Relaxed crystal structures

WCo17Si6B3 (Amm2), no spin, relaxed in r2SCAN:
{"group": "Amm2", "cell": {"a": 7.936, "b": 10.66, "c": 6.377}, "sites": [["W", "2a", 0, 0, 0], ["Co", "2b", 0.5, 0, 0.3725], ["Co", "4c", 0.1592, 0, 0.3684], ["Co", "4c", 0.336, 0, 0.0164], ["Co", "4d", 0, 0.2114, 0.4447], ["Co", "4e", 0.5, 0.1189, 0.7518], ["Co", "8f", 0.1707, 0.118, 0.7463], ["Co", "8f", 0.3389, 0.1923, 0.4357], ["Si", "4e", 0.5, 0.1678, 0.1267], ["Si", "8f", 0.1845, 0.1744, 0.1422], ["B", "2a", 0, 0, 0.6103], ["B", "4c", 0.3369, 0, 0.6092]]}

Co6Si2B (P-62m), no spin, relaxed in r2SCAN:
{"group": "P-62m", "cell": {"a": 6.263, "c": 2.569}, "sites": [["Co", "3f", 0.2453, 0, 0], ["Co", "3g", 0.611, 0, 0.5], ["Si", "2c", "1/3", "2/3", 0], ["B", "1b", 0, 0, 0.5]]}
